Relaxed crystal structures

Cr5Te4Se4 (C2/m), relaxed in r2SCAN:
{"group": "C2/m", "cell": {"a": 12.339, "b": 7.608, "c": 8.438, "beta": 129.86}, "sites": [["Cr", "2a", 0, 0, 0], ["Cr", "4h", 0, 0.2642, 0.5], ["Cr", "4i", 0.265, 0, 0.0112], ["Te", "8j", 0.2112, 0.2498, 0.1932], ["Se", "4i", -0.0008, 0, 0.3012], ["Se", "4i", 0.4823, 0, 0.6859]]}

Cr5Te4Se4 (C2/m), relaxed in r2SCAN:
{"group": "C2/m", "cell": {"a": 12.13, "b": 7.408, "c": 9.153, "beta": 133.6}, "sites": [["Cr", "2a", 0, 0, 0], ["Cr", "4h", 0, 0.2732, 0.5], ["Cr", "4i", 0.2651, 0, 0.004], ["Se", "8j", 0.218, 0.2355, 0.1598], ["Te", "4i", 0.043, 0, 0.3396], ["Te", "4i", 0.44, 0, 0.6635]]}
